Relaxed structures: Pmn21 Ag3PSe4(110) on Pna21 MgGeN2(100)

1 cell of Ag3PSe4(110) on 2 of MgGeN2(100), with [001] along [010]; the film is strained by −3.3% and −3.7% in the plane and +3.9% along its normal. The learned potential PET-MAD placed the film on the substrate, for up to three pairs of terminations. DFT then relaxed up to 6 Å on each side of the interface, with the rest of the substrate held and the rest of the film rigid, and the same atoms of each slab alone.

The interface (30 Ag, 28 Ge, 28 Mg, 56 N, 10 P and 40 Se atoms), relaxed in r2SCAN+rVV10:
192
Lattice="0 6.5931 0 -10.3235 0 0 0 0 60.48" pbc="T T F"
N -9.832 5.69 7.393
N -4.67 5.69 7.393
Mg -7.842 5.778 7.488
Mg -2.68 5.778 7.488
N -9.634 2.592 7.687
N -4.472 2.592 7.687
Ge -7.901 2.523 7.915
Ge -2.739 2.523 7.915
N -7.032 4.041 8.249
N -1.87 4.041 8.249
Mg -5.166 0.777 8.332
Mg -0.004 0.777 8.332
Ge -10.307 4.23 8.276
Ge -5.145 4.23 8.276
N -7.243 0.938 8.48
N -2.082 0.938 8.48
N -9.85 4.229 10.145
N -4.688 4.229 10.145
Ge -7.796 0.809 10.319
Ge -2.635 0.809 10.319
Mg -7.743 4.145 10.274
Mg -2.581 4.145 10.274
N -9.638 0.701 10.355
N -4.476 0.701 10.355
N -7.042 5.895 11.029
N -1.88 5.895 11.029
Mg -5.163 2.481 11.14
Mg -0.001 2.481 11.14
Ge -5.18 5.75 11.086
Ge -0.018 5.75 11.086
N -7.261 2.346 11.226
N -2.099 2.346 11.226
N -9.835 5.648 12.882
N -4.673 5.648 12.882
Ge -7.783 2.467 13.027
Ge -2.621 2.467 13.027
Mg -7.743 5.781 12.965
Mg -2.581 5.781 12.965
N -9.642 2.59 13.102
N -4.48 2.59 13.102
N -7.061 4.004 13.762
N -1.9 4.004 13.762
Ge -5.202 4.126 13.837
Ge -0.04 4.126 13.837
Mg -5.162 0.812 13.899
Mg 0 0.812 13.899
N -7.254 0.945 13.982
N -2.093 0.945 13.982
N -9.835 4.242 15.627
N -4.673 4.242 15.627
Mg -7.743 4.109 15.71
Mg -2.581 4.109 15.71
N -9.642 0.707 15.847
N -4.48 0.707 15.847
Ge -7.783 0.83 15.772
Ge -2.621 0.83 15.772
N -7.061 5.886 16.507
N -1.9 5.886 16.507
Mg -5.162 2.484 16.644
Mg 0 2.484 16.644
Ge -5.202 5.763 16.582
Ge -0.04 5.763 16.582
N -7.254 2.351 16.727
N -2.093 2.351 16.727
N -9.835 5.648 18.373
N -4.673 5.648 18.373
Ge -7.783 2.467 18.517
Ge -2.621 2.467 18.517
Mg -7.743 5.781 18.456
Mg -2.581 5.781 18.456
N -9.642 2.59 18.593
N -4.48 2.59 18.593
N -7.061 4.004 19.252
N -1.9 4.004 19.252
Ge -5.202 4.126 19.328
Ge -0.04 4.126 19.328
Mg -5.162 0.812 19.389
Mg 0 0.812 19.389
N -7.254 0.945 19.472
N -2.093 0.945 19.472
N -9.834 4.245 21.128
N -4.685 4.245 21.128
Mg -7.731 4.113 21.22
Mg -2.595 4.118 21.193
N -9.631 0.699 21.328
N -4.476 0.701 21.342
Ge -7.766 0.833 21.268
Ge -2.621 0.837 21.256
Ge -0.045 5.78 22.043
N -7.063 5.892 22.007
N -1.892 5.888 21.978
Mg -10.32 2.454 22.098
Mg -5.185 2.47 22.134
Ge -5.215 5.771 22.082
N -7.274 2.352 22.203
N -2.098 2.372 22.177
N -9.798 5.663 23.87
N -4.67 5.652 23.89
Mg -2.607 5.815 23.935
Ge -2.62 2.38 23.982
Mg -7.706 5.784 24.02
Ge -7.709 2.417 24.051
N -9.602 2.543 24.092
N -4.472 2.546 24.101
Ge -0.068 4.082 24.532
N -1.868 4.006 24.584
N -7.027 3.998 24.657
Ge -5.245 4.088 24.718
N -2.041 0.912 24.837
N -7.258 0.912 24.948
Mg -10.322 0.794 24.964
Mg -5.229 0.802 24.982
Ag -1.609 4.224 26.749
Ag -2.974 1.001 26.773
Ag -7.761 1.326 27.038
Se -4.263 4.646 27.014
Se -0.383 1.499 27.552
Se -4.941 1.168 28.312
Se -7.421 3.805 28.253
P -5.327 3.378 28.561
Se -0.449 4.622 28.96
P -0.093 0.215 29.308
Se -8.228 0.309 29.666
Ag -8.304 2.807 30.53
Se -4.509 4.048 30.544
Ag -3.755 6.567 30.476
Se -1.433 1.151 30.831
Ag -1.846 3.943 31.126
Ag -7.911 0.42 32.172
Ag -6.059 3.107 32.603
Se -8.311 4.308 32.581
Se -5.348 0.657 32.691
Ag -1.266 6.417 33.017
Se -1.344 3.926 33.745
Se -9.499 1.084 34.14
P -9.566 3.293 34.107
Se -4.933 4.385 34.716
P -4.852 0 34.771
Se -2.748 0.603 35.153
Ag -2.843 3.095 35.843
Se -9.044 3.952 36.179
Ag -8.354 6.436 36.247
Se -6.098 1.049 36.284
Ag -6.447 3.786 36.732
Ag -2.201 0.42 37.707
Ag -0.349 3.107 38.138
Se -2.601 4.308 38.116
Se -9.962 0.657 38.226
Ag -5.88 6.417 38.552
Se -5.958 3.926 39.28
P -3.857 3.293 39.642
Se -3.789 1.084 39.675
P -9.466 0 40.306
Se -9.546 4.385 40.251
Se -7.362 0.603 40.688
Ag -7.457 3.095 41.379
Se -3.334 3.952 41.714
Se -0.389 1.049 41.819
Ag -2.643 6.436 41.782
Ag -0.736 3.786 42.267
Ag -6.815 0.42 43.242
Ag -4.962 3.107 43.674
Se -7.214 4.308 43.651
Se -4.252 0.657 43.761
Ag -0.17 6.417 44.087
Se -0.248 3.926 44.815
Se -8.402 1.084 45.21
P -8.47 3.293 45.177
P -3.756 0 45.841
Se -3.836 4.385 45.786
Se -1.652 0.603 46.223
Ag -1.747 3.095 46.914
Se -7.948 3.952 47.249
Ag -7.257 6.436 47.317
Se -5.002 1.049 47.354
Ag -5.35 3.786 47.802
Ag -0.876 0.607 48.75
Ag -9.785 3.172 49.049
Se -1.676 4.443 49.173
Se -8.68 0.82 49.447
Ag -5.126 6.534 49.719
Se -4.969 3.956 50.292
Se -2.783 1.09 50.491
P -2.896 3.289 50.671
Se -8.495 4.351 51.19
P -8.342 6.558 51.536
Ag -6.624 2.792 51.921
Se -6.267 0.334 52.152
Ag -1.447 6.133 52.19
Ag -0.088 3.119 52.378
Se -2.52 3.874 52.773
Se -9.682 0.697 53.117

The strained slab of Pmn21 Ag3PSe4(110) alone (30 Ag, 10 P and 40 Se atoms), relaxed in r2SCAN+rVV10:
80
Lattice="0 6.5931 0 -10.3235 0 0 0 0 40.32" pbc="T T F"
Se -3.935 3.901 6.879
Se -0.902 0.882 7.657
Ag -3.092 6.158 7.712
Se -7.254 3.911 8.067
Se -5.276 0.993 8.221
Ag -1.813 3.271 8.169
P -5.221 3.205 8.546
Ag -7.16 6.164 9.322
P -0.57 0.196 9.723
Se -0.357 4.582 9.772
Se -8.933 1.11 10.268
Ag -8.212 3.687 10.438
Ag -4.428 6.385 10.42
Se -4.633 3.804 10.658
Se -2.121 0.874 11.173
Ag -2.031 3.538 11.5
Ag -7.948 0.384 12.506
Ag -6.095 3.07 12.938
Se -8.347 4.271 12.916
Se -5.384 0.62 13.026
Ag -1.302 6.38 13.351
Se -1.381 3.889 14.08
P -9.603 3.256 14.442
Se -9.535 1.047 14.475
Se -4.969 4.348 15.051
P -4.888 6.556 15.106
Se -2.784 0.566 15.488
Ag -2.88 3.058 16.178
Se -9.081 3.915 16.514
Se -6.135 1.012 16.619
Ag -8.39 6.399 16.582
Ag -6.483 3.749 17.067
Ag -2.238 0.384 18.041
Ag -0.385 3.07 18.473
Se -2.637 4.271 18.451
Se -9.998 0.62 18.561
Ag -5.916 6.38 18.887
Se -5.994 3.889 19.615
Se -3.825 1.047 20.01
P -3.893 3.256 19.977
Se -9.583 4.348 20.586
P -9.502 6.556 20.641
Se -7.398 0.566 21.023
Ag -7.493 3.058 21.713
Se -3.371 3.915 22.049
Ag -2.68 6.399 22.117
Se -0.425 1.012 22.154
Ag -0.773 3.749 22.602
Ag -6.851 0.384 23.577
Ag -4.998 3.07 24.008
Se -7.25 4.271 23.986
Se -4.288 0.62 24.096
Ag -0.206 6.38 24.422
Se -0.284 3.889 25.15
Se -8.439 1.047 25.545
P -8.506 3.256 25.512
Se -3.873 4.348 26.121
P -3.792 6.556 26.176
Se -1.688 0.566 26.558
Ag -1.783 3.058 27.248
Se -7.984 3.915 27.584
Se -5.038 1.012 27.689
Ag -7.293 6.399 27.652
Ag -5.386 3.749 28.137
Ag -0.912 0.57 29.085
Ag -9.821 3.135 29.384
Se -1.712 4.406 29.508
Se -8.716 0.783 29.782
Ag -5.162 6.497 30.054
Se -5.005 3.919 30.627
Se -2.82 1.053 30.826
P -2.932 3.252 31.005
Se -8.531 4.314 31.525
P -8.379 6.521 31.871
Ag -6.66 2.755 32.256
Se -6.303 0.297 32.487
Ag -1.484 6.096 32.525
Ag -0.124 3.082 32.713
Se -2.556 3.837 33.108
Se -9.718 0.66 33.452
